Relaxed structures: I4/m Ga2Te5(101) on Cmcm Ta3N5(001)

2 cells of Ga2Te5(101) on 4 of Ta3N5(001), with [010] along [100]; the film is strained by −2.9% and −3.3% in the plane and +1.9% along its normal. The learned potential PET-MAD placed the film on the substrate, for up to three pairs of terminations. DFT then relaxed up to 6 Å on each side of the interface, with the rest of the substrate held and the rest of the film rigid, and the same atoms of each slab alone.

The interface (20 Ga, 100 N, 60 Ta and 50 Te atoms), relaxed in r2SCAN+rVV10:
230
Lattice="-7.7481 0 0 0 -10.2404 0 0 0 64.8" pbc="T T F"
N -5.814 -8.221 6.846
N -1.94 -8.221 6.846
N -3.877 -3.101 6.846
N -0.003 -3.101 6.846
Ta -3.877 -8.779 7.112
Ta -0.003 -8.779 7.112
Ta -5.814 -3.659 7.112
Ta -1.94 -3.659 7.112
N -5.813 -5.424 7.569
N -1.939 -5.424 7.569
N -3.876 -0.303 7.569
N -0.002 -0.303 7.569
Ta -5.812 -7 8.671
Ta -1.938 -7 8.671
Ta -3.875 -1.879 8.671
Ta -0.001 -1.879 8.671
N -3.875 -7.733 8.781
N -0.001 -7.733 8.781
N -5.812 -2.613 8.781
N -1.938 -2.613 8.781
N -5.809 -5.583 10.179
N -1.935 -5.583 10.179
N -7.746 -0.463 10.179
N -3.873 -0.463 10.179
N -5.812 -8.254 10.583
N -1.938 -8.254 10.583
N -3.875 -3.133 10.583
N -0.001 -3.133 10.583
Ta -7.745 -8.86 10.781
Ta -3.872 -8.86 10.781
Ta -5.809 -3.74 10.781
Ta -1.935 -3.74 10.781
Ta -5.811 -6.489 11.993
Ta -1.937 -6.489 11.993
Ta -3.874 -1.369 11.993
Ta 0 -1.369 11.993
N -3.874 -7.083 12.133
N 0 -7.083 12.133
N -5.811 -1.963 12.133
N -1.937 -1.963 12.133
N -3.874 -9.759 12.601
N 0 -9.759 12.601
N -5.811 -4.639 12.601
N -1.937 -4.639 12.601
Ta -3.874 -8.224 13.945
Ta 0 -8.224 13.945
N -5.811 -7.547 13.945
N -1.937 -7.547 13.945
Ta -5.811 -3.104 13.945
Ta -1.937 -3.104 13.945
N -3.874 -2.426 13.945
N 0 -2.426 13.945
N -3.874 -9.759 15.289
N 0 -9.759 15.289
N -5.811 -4.639 15.289
N -1.937 -4.639 15.289
N -3.874 -7.083 15.756
N 0 -7.083 15.756
N -5.811 -1.963 15.756
N -1.937 -1.963 15.756
Ta -5.811 -6.489 15.896
Ta -1.937 -6.489 15.896
Ta -3.874 -1.369 15.896
Ta 0 -1.369 15.896
Ta -3.874 -8.872 17.129
Ta 0 -8.872 17.129
Ta -5.811 -3.752 17.129
Ta -1.937 -3.752 17.129
N -5.811 -8.278 17.269
N -1.937 -8.278 17.269
N -3.874 -3.158 17.269
N 0 -3.158 17.269
N -5.811 -5.602 17.737
N -1.937 -5.602 17.737
N -3.874 -0.482 17.737
N 0 -0.482 17.737
N -3.874 -7.814 19.081
N 0 -7.814 19.081
Ta -5.811 -7.136 19.081
Ta -1.937 -7.136 19.081
N -5.811 -2.694 19.081
N -1.937 -2.694 19.081
Ta -3.874 -2.016 19.081
Ta 0 -2.016 19.081
N -5.811 -5.602 20.424
N -1.937 -5.602 20.424
N -3.874 -0.482 20.424
N 0 -0.482 20.424
N -5.811 -8.278 20.892
N -1.937 -8.278 20.892
N -3.874 -3.158 20.892
N 0 -3.158 20.892
Ta -3.874 -8.872 21.032
Ta 0 -8.872 21.032
Ta -5.811 -3.752 21.032
Ta -1.937 -3.752 21.032
Ta -5.811 -6.489 22.265
Ta -1.937 -6.489 22.265
Ta -3.874 -1.369 22.265
Ta 0 -1.369 22.265
N -3.874 -7.083 22.405
N 0 -7.083 22.405
N -5.811 -1.963 22.405
N -1.937 -1.963 22.405
N -3.874 -9.759 22.873
N 0 -9.759 22.873
N -5.811 -4.639 22.873
N -1.937 -4.639 22.873
Ta -3.874 -8.224 24.217
Ta 0 -8.224 24.217
N -5.811 -7.547 24.217
N -1.937 -7.547 24.217
Ta -5.811 -3.104 24.217
Ta -1.937 -3.104 24.217
N -3.874 -2.426 24.217
N 0 -2.426 24.217
N -3.874 -9.759 25.561
N 0 -9.759 25.561
N -5.811 -4.639 25.561
N -1.937 -4.639 25.561
N -3.874 -7.083 26.028
N 0 -7.083 26.028
N -5.811 -1.963 26.028
N -1.937 -1.963 26.028
Ta -5.811 -6.489 26.168
Ta -1.937 -6.489 26.168
Ta -3.874 -1.369 26.168
Ta 0 -1.369 26.168
Ta -7.689 -8.852 27.367
Ta -3.85 -8.867 27.388
Ta -1.97 -3.751 27.387
Ta -5.853 -3.723 27.376
N -1.878 -8.289 27.591
N -5.769 -8.248 27.572
N -3.923 -3.15 27.591
N -0.038 -3.145 27.559
N -5.807 -5.584 27.998
N -1.965 -5.612 27.958
N -7.731 -0.464 27.983
N -3.913 -0.474 27.974
N -3.811 -7.762 29.412
Ta -1.805 -7.126 29.416
N -1.998 -2.659 29.375
N -5.953 -2.618 29.446
Ta -0.122 -1.852 29.417
N -7.574 -7.833 29.48
Ta -5.715 -6.967 29.452
Ta -3.933 -1.96 29.455
N -1.654 -5.486 30.426
N -3.86 -0.34 30.55
N -5.824 -5.391 30.608
N -0.127 -0.303 30.577
Ta -3.723 -8.866 31.13
Ta -2.02 -3.846 31.097
Ta -7.662 -8.86 31.243
N -1.797 -8.256 31.196
Ta -5.87 -3.659 31.171
N -3.973 -3.177 31.178
N -5.59 -8.031 31.521
N -0.246 -2.982 31.478
Ga -5.067 -6.911 33.035
Ga -0.547 -1.895 33.084
Te -6.122 -0.586 33.245
Te -2.617 -5.765 33.256
Te -2.616 -0.025 33.61
Te -6.583 -4.951 33.754
Te -0.024 -8.903 34.731
Te -3.889 -3.854 34.975
Te -5.152 -7.833 35.604
Te -1.316 -2.709 35.609
Ga -3.845 -10.097 36.006
Ga -0.028 -4.915 36.135
Te -1.56 -6.983 36.544
Te -5.486 -1.786 36.629
Te -2.381 -10.108 38.259
Te -6.255 -4.988 38.259
Ga -0.019 -7.089 38.701
Ga -3.893 -1.968 38.701
Te -6.451 -9.335 39.043
Te -2.577 -4.215 39.043
Te -3.865 -8.161 40.034
Te -7.738 -3.041 40.034
Te -1.282 -6.986 41.022
Te -5.156 -1.866 41.022
Ga -7.714 -9.235 41.366
Ga -3.84 -4.115 41.366
Te -5.354 -6.208 41.806
Te -1.48 -1.088 41.806
Te -6.255 -9.318 43.571
Te -2.381 -4.198 43.571
Ga -3.893 -6.298 44.013
Ga -0.019 -1.178 44.013
Te -2.577 -8.545 44.355
Te -6.451 -3.425 44.355
Te -7.738 -7.371 45.346
Te -3.865 -2.25 45.346
Te -5.156 -6.196 46.333
Te -1.282 -1.076 46.333
Ga -3.84 -8.445 46.677
Ga -7.714 -3.325 46.677
Te -1.48 -5.418 47.118
Te -5.354 -0.298 47.118
Te -2.381 -8.528 48.882
Te -6.255 -3.408 48.882
Ga -0.019 -5.508 49.324
Ga -3.893 -0.388 49.324
Te -6.451 -7.755 49.666
Te -2.577 -2.635 49.666
Te -3.865 -6.58 50.657
Te -7.738 -1.46 50.657
Te -1.282 -5.406 51.645
Te -5.156 -0.286 51.645
Ga -7.714 -7.655 51.989
Ga -3.84 -2.534 51.989
Te -1.48 -9.748 52.429
Te -5.354 -4.628 52.429
Te -6.27 -7.771 54.2
Te -2.396 -2.651 54.2
Ga -0.03 -9.832 54.663
Ga -3.904 -4.712 54.663
Te -2.599 -6.997 54.865
Te -6.473 -1.877 54.865
Te -0.127 -5.785 56.101
Te -4.001 -0.665 56.101
Ga -4.485 -7.208 56.652
Ga -0.611 -2.087 56.652
Te -1.308 -9.854 56.992
Te -5.183 -4.733 56.992
Te -5.281 -9.164 57.992
Te -1.407 -4.044 57.992

The strained slab of I4/m Ga2Te5(101) alone (20 Ga and 50 Te atoms), relaxed in r2SCAN+rVV10:
70
Lattice="-7.7481 0 0 0 -10.2404 0 0 0 38.4" pbc="T T F"
Te -2.444 -5.551 6.554
Te -6.319 -0.431 6.554
Te -2.547 -9.978 7.543
Te -6.422 -4.859 7.544
Ga -3.194 -7.501 7.942
Ga -7.069 -2.381 7.941
Te -7.587 -8.943 8.403
Te -3.713 -3.824 8.404
Te -5.117 -7.705 9.678
Te -1.244 -2.584 9.678
Ga -3.816 -9.992 9.881
Ga -7.691 -4.872 9.882
Te -1.454 -6.927 10.341
Te -5.328 -1.807 10.341
Te -2.357 -10.081 12.109
Te -6.231 -4.96 12.109
Ga -7.743 -7.061 12.551
Ga -3.869 -1.94 12.551
Te -6.427 -9.307 12.893
Te -2.553 -4.187 12.893
Te -3.84 -8.133 13.884
Te -7.714 -3.013 13.884
Te -1.258 -6.958 14.872
Te -5.132 -1.838 14.872
Ga -7.69 -9.207 15.216
Ga -3.816 -4.087 15.216
Te -5.33 -6.18 15.656
Te -1.456 -1.06 15.656
Te -6.231 -9.29 17.421
Te -2.357 -4.17 17.421
Ga -3.869 -6.271 17.863
Ga -7.743 -1.15 17.863
Te -2.553 -8.517 18.205
Te -6.427 -3.397 18.205
Te -7.714 -7.343 19.196
Te -3.84 -2.222 19.196
Te -5.132 -6.168 20.183
Te -1.258 -1.048 20.183
Ga -3.816 -8.417 20.527
Ga -7.69 -3.297 20.527
Te -1.456 -5.39 20.968
Te -5.33 -0.27 20.968
Te -2.357 -8.5 22.732
Te -6.231 -3.38 22.732
Ga -7.743 -5.48 23.174
Ga -3.869 -0.36 23.174
Te -6.427 -7.727 23.517
Te -2.553 -2.607 23.517
Te -3.84 -6.552 24.507
Te -7.714 -1.432 24.507
Te -1.258 -5.378 25.495
Te -5.132 -0.258 25.495
Ga -7.69 -7.627 25.839
Ga -3.816 -2.506 25.839
Te -1.456 -9.72 26.279
Te -5.33 -4.6 26.279
Te -6.246 -7.743 28.05
Te -2.372 -2.623 28.05
Ga -0.005 -9.804 28.514
Ga -3.879 -4.684 28.514
Te -2.575 -6.969 28.715
Te -6.449 -1.849 28.715
Te -0.103 -5.757 29.951
Te -3.977 -0.637 29.951
Ga -4.46 -7.18 30.502
Ga -0.586 -2.059 30.502
Te -1.284 -9.826 30.843
Te -5.158 -4.705 30.843
Te -5.257 -9.136 31.842
Te -1.383 -4.016 31.842
